Relaxed surfaces of Ti3AlC4 (Pm-3m)

Miller indices refer to the conventional cell with roughly a = 4.3 Å. A slab's termination, or an adsorbate's site, needn't be the most stable one. Unless it was free, the lattice is the bulk crystal's, which may come from another functional.

A (100) slab (2 Al, 8 C and 6 Ti atoms), relaxed in r2SCAN with the first 8 atoms held:
16
Lattice="4.3144 0 0 0 4.3144 0 0 0 21.1717" pbc="T T F"
C 0 0 5.985
Ti 2.157 0 6.188
Ti 0 2.157 6.188
C 2.157 2.157 6.151
Al 0 0 8.257
C 2.157 0 8.257
C 0 2.157 8.257
Ti 2.157 2.157 8.257
C 0 0 10.39
Ti 2.157 0 10.391
Ti 0 2.157 10.391
C 2.157 2.157 10.437
Al 0 0 12.461
C 2.157 0 12.592
C 0 2.157 12.592
Ti 2.157 2.157 12.554

A (100) slab (2 Al, 8 C and 6 Ti atoms), relaxed in r2SCAN with the first 8 atoms held:
16
Lattice="4.3144 0 0 0 4.3144 0 0 0 21.1717" pbc="T T F"
C 2.157 0 6.069
C 0 2.157 6.069
Ti 2.157 2.157 6.11
Al 0 0 6.19
C 0 0 8.257
Ti 2.157 0 8.257
Ti 0 2.157 8.257
C 2.157 2.157 8.257
Al 0 0 10.402
C 2.157 0 10.411
C 0 2.157 10.411
Ti 2.157 2.157 10.388
Ti 2.157 0 12.474
Ti 0 2.157 12.474
C 2.157 2.157 12.51
C 0 0 12.676

A (100) slab with CO added as an adsorbate (4 Al, 17 C, 1 O and 12 Ti atoms), relaxed in r2SCAN with the first 16 atoms held:
34
Lattice="4.3144 4.3144 0 -4.3144 4.3144 0 0 0 21.1717" pbc="T T F"
C 0 0 5.985
C 0 4.314 5.985
C -2.157 2.157 6.151
Ti 0 2.157 6.188
C 2.157 2.157 6.151
Ti -2.157 4.314 6.188
Ti 2.157 4.314 6.188
Ti 0 6.472 6.188
Al 0 0 8.257
Ti -2.157 2.157 8.257
C 0 2.157 8.257
Ti 2.157 2.157 8.257
C -2.157 4.314 8.257
Al 0 4.314 8.257
C 2.157 4.314 8.257
C 0 6.472 8.257
Ti -2.154 4.314 10.308
Ti 2.157 4.315 10.342
Ti 0 2.156 10.427
C -4.288 4.314 10.397
C -0.027 4.314 10.399
Ti 0 6.473 10.427
C 2.157 2.161 10.456
C 2.157 6.468 10.457
Al 0.066 4.314 12.442
Al 4.243 4.314 12.441
C 0.006 2.149 12.577
Ti 2.152 2.286 12.55
C 2.155 4.314 12.588
Ti 2.152 6.343 12.551
C 0.006 6.481 12.577
C -2.134 4.314 12.938
C -2.157 4.31 14.25
O -2.18 4.305 15.421

A (100) slab with CO added as an adsorbate (4 Al, 17 C, 1 O and 12 Ti atoms), relaxed in r2SCAN with the first 16 atoms held:
34
Lattice="4.3144 4.3144 0 -4.3144 4.3144 0 0 0 21.1717" pbc="T T F"
Ti -2.157 2.157 6.11
C 0 2.157 6.069
Ti 2.157 2.157 6.11
C -2.157 4.314 6.069
C 2.157 4.314 6.069
C 0 6.472 6.069
Al 0 0 6.19
Al 0 4.314 6.19
C 0 0 8.257
C -2.157 2.157 8.257
Ti 0 2.157 8.257
C 2.157 2.157 8.257
Ti -2.157 4.314 8.257
C 0 4.314 8.257
Ti 2.157 4.314 8.257
Ti 0 6.472 8.257
Al 0 0 10.251
Ti -2.158 2.157 10.414
Ti 2.157 2.157 10.414
Al 0 4.314 10.386
C 0 2.13 10.464
C -2.185 4.314 10.464
C 2.184 4.314 10.464
C 0 6.499 10.464
C -2.158 2.157 12.536
Ti -0.001 2.222 12.476
C 2.156 2.157 12.536
Ti -2.093 4.314 12.477
Ti 2.092 4.314 12.476
Ti -0.001 6.407 12.476
C -0.001 4.314 12.684
C 4.313 4.314 13.109
C 4.306 4.315 14.424
O 4.3 4.316 15.591

A (100) slab with H added as an adsorbate (4 Al, 16 C, 1 H and 12 Ti atoms), relaxed in r2SCAN with the first 16 atoms held:
33
Lattice="4.3144 4.3144 0 -4.3144 4.3144 0 0 0 21.1717" pbc="T T F"
C 0 0 5.985
C 0 4.314 5.985
C -2.157 2.157 6.151
Ti 0 2.157 6.188
C 2.157 2.157 6.151
Ti -2.157 4.314 6.188
Ti 2.157 4.314 6.188
Ti 0 6.472 6.188
Al 0 0 8.257
Ti -2.157 2.157 8.257
C 0 2.157 8.257
Ti 2.157 2.157 8.257
C -2.157 4.314 8.257
Al 0 4.314 8.257
C 2.157 4.314 8.257
C 0 6.472 8.257
Ti 0 2.16 10.394
C 2.158 2.162 10.449
C -4.299 4.314 10.381
Ti -2.159 4.314 10.394
C -0.015 4.314 10.379
Ti 2.159 4.314 10.359
Ti 0 6.469 10.394
C 2.158 6.467 10.449
Al 0.044 4.314 12.421
Al 4.277 4.314 12.42
Ti 2.163 2.238 12.538
Ti 2.163 6.391 12.538
C -0.002 2.164 12.591
C 2.164 4.314 12.569
C -0.002 6.465 12.591
C -2.168 4.314 12.716
H -2.147 4.314 13.829

A (100) slab with H added as an adsorbate (4 Al, 16 C, 1 H and 12 Ti atoms), relaxed in r2SCAN with the first 16 atoms held:
33
Lattice="4.3144 4.3144 0 -4.3144 4.3144 0 0 0 21.1717" pbc="T T F"
Ti -2.157 2.157 6.11
C 0 2.157 6.069
Ti 2.157 2.157 6.11
C -2.157 4.314 6.069
C 2.157 4.314 6.069
C 0 6.472 6.069
Al 0 0 6.19
Al 0 4.314 6.19
C 0 0 8.257
C -2.157 2.157 8.257
Ti 0 2.157 8.257
C 2.157 2.157 8.257
Ti -2.157 4.314 8.257
C 0 4.314 8.257
Ti 2.157 4.314 8.257
Ti 0 6.472 8.257
Al 0 0 10.327
C 0 2.14 10.434
Ti -2.157 2.157 10.397
Ti 2.157 2.157 10.397
C -2.174 4.314 10.434
Al 0 4.314 10.408
C 2.174 4.314 10.434
C 0 6.488 10.434
C -2.157 2.158 12.516
Ti 0 2.188 12.465
C 2.157 2.158 12.516
Ti -2.126 4.314 12.465
Ti 2.126 4.314 12.465
Ti 0 6.441 12.465
C 0 4.315 12.691
C 0 8.627 12.832
H 0 8.624 13.952

A (100) slab with S added as an adsorbate (4 Al, 16 C, 1 S and 12 Ti atoms), relaxed in r2SCAN with the first 16 atoms held:
33
Lattice="4.3144 4.3144 0 -4.3144 4.3144 0 0 0 21.1717" pbc="T T F"
C 0 0 5.985
C 0 4.314 5.985
C -2.157 2.157 6.151
Ti 0 2.157 6.188
C 2.157 2.157 6.151
Ti -2.157 4.314 6.188
Ti 2.157 4.314 6.188
Ti 0 6.472 6.188
Al 0 0 8.257
Ti -2.157 2.157 8.257
C 0 2.157 8.257
Ti 2.157 2.157 8.257
C -2.157 4.314 8.257
Al 0 4.314 8.257
C 2.157 4.314 8.257
C 0 6.472 8.257
Ti 2.151 4.325 10.342
Ti 0.01 6.465 10.342
C 0.009 0.009 10.372
Ti 0.012 2.157 10.385
C 2.169 2.169 10.414
Ti -2.157 4.326 10.385
C -2.15 2.165 10.465
C -0.028 4.286 10.452
Al 4.181 4.181 12.346
Ti 2.295 2.295 12.486
Al 0.063 4.377 12.502
C 2.155 4.348 12.581
Ti 2.104 6.419 12.554
C 0.034 6.469 12.581
C 0.066 2.096 12.785
C -2.218 4.38 12.785
S 1.037 1.037 13.986

A (100) slab with S added as an adsorbate (4 Al, 16 C, 1 S and 12 Ti atoms), relaxed in r2SCAN with the first 16 atoms held:
33
Lattice="4.3144 4.3144 0 -4.3144 4.3144 0 0 0 21.1717" pbc="T T F"
C 0 0 5.985
C 0 4.314 5.985
C -2.157 2.157 6.151
Ti 0 2.157 6.188
C 2.157 2.157 6.151
Ti -2.157 4.314 6.188
Ti 2.157 4.314 6.188
Ti 0 6.472 6.188
Al 0 0 8.257
Ti -2.157 2.157 8.257
C 0 2.157 8.257
Ti 2.157 2.157 8.257
C -2.157 4.314 8.257
Al 0 4.314 8.257
C 2.157 4.314 8.257
C 0 6.472 8.257
Ti 0.002 6.449 10.348
C 0.01 0.012 10.428
Ti 0.004 2.165 10.382
Ti -2.171 4.318 10.409
C -0.003 4.297 10.386
Ti 2.17 4.315 10.385
C -2.149 6.474 10.437
C 2.155 6.467 10.441
Al 0.054 4.392 12.428
Ti 2.091 6.427 12.541
Ti -2.051 6.503 12.549
Al -0.02 8.411 12.477
C -2.117 4.258 12.581
C 2.198 4.302 12.567
C 0.016 6.417 12.591
C -0.018 2.327 12.682
S 0.452 1.451 14.089

A (100) slab (4 Al, 16 C and 12 Ti atoms), relaxed in HSE06+D4 with the first 16 atoms held:
32
Lattice="4.3144 4.3144 0 -4.3144 4.3144 0 0 0 21.1717" pbc="T T F"
C 0 0 5.985
C 0 4.314 5.985
C -2.157 2.157 6.151
Ti 0 2.157 6.188
C 2.157 2.157 6.151
Ti -2.157 4.314 6.188
Ti 2.157 4.314 6.188
Ti 0 6.472 6.188
Al 0 0 8.257
Ti -2.157 2.157 8.257
C 0 2.157 8.257
Ti 2.157 2.157 8.257
C -2.157 4.314 8.257
Al 0 4.314 8.257
C 2.157 4.314 8.257
C 0 6.472 8.257
C 0 0 10.353
C -2.157 2.157 10.413
Ti 0 2.157 10.366
C 2.157 2.157 10.413
Ti -2.157 4.314 10.366
C 0 4.314 10.353
Ti 2.157 4.314 10.366
Ti 0 6.472 10.366
Al 0 0 12.407
Al 0 4.314 12.407
Ti -2.157 2.157 12.51
C 0 2.157 12.536
Ti 2.157 2.157 12.51
C -2.157 4.314 12.536
C 2.157 4.314 12.536
C 0 6.472 12.536

A (100) slab with S added as an adsorbate (4 Al, 16 C, 1 S and 12 Ti atoms), relaxed in HSE06+D4 with the first 16 atoms held:
33
Lattice="4.3144 4.3144 0 -4.3144 4.3144 0 0 0 21.1717" pbc="T T F"
C 0 0 5.985
C 0 4.314 5.985
C -2.157 2.157 6.151
Ti 0 2.157 6.188
C 2.157 2.157 6.151
Ti -2.157 4.314 6.188
Ti 2.157 4.314 6.188
Ti 0 6.472 6.188
Al 0 0 8.257
Ti -2.157 2.157 8.257
C 0 2.157 8.257
Ti 2.157 2.157 8.257
C -2.157 4.314 8.257
Al 0 4.314 8.257
C 2.157 4.314 8.257
C 0 6.472 8.257
C 0.009 0.009 10.334
Ti 2.149 4.325 10.31
Ti 0.01 6.464 10.31
C -2.153 2.162 10.437
Ti 0.012 2.157 10.357
C 2.17 2.17 10.383
Ti -2.157 4.326 10.357
C -0.035 4.279 10.417
Al 4.169 4.169 12.277
Ti 2.298 2.298 12.429
Al 0.063 4.377 12.439
C 2.154 4.35 12.514
Ti 2.092 6.407 12.503
C 0.035 6.468 12.514
C 0.077 2.09 12.713
C -2.225 4.391 12.713
S 1.028 1.028 13.891
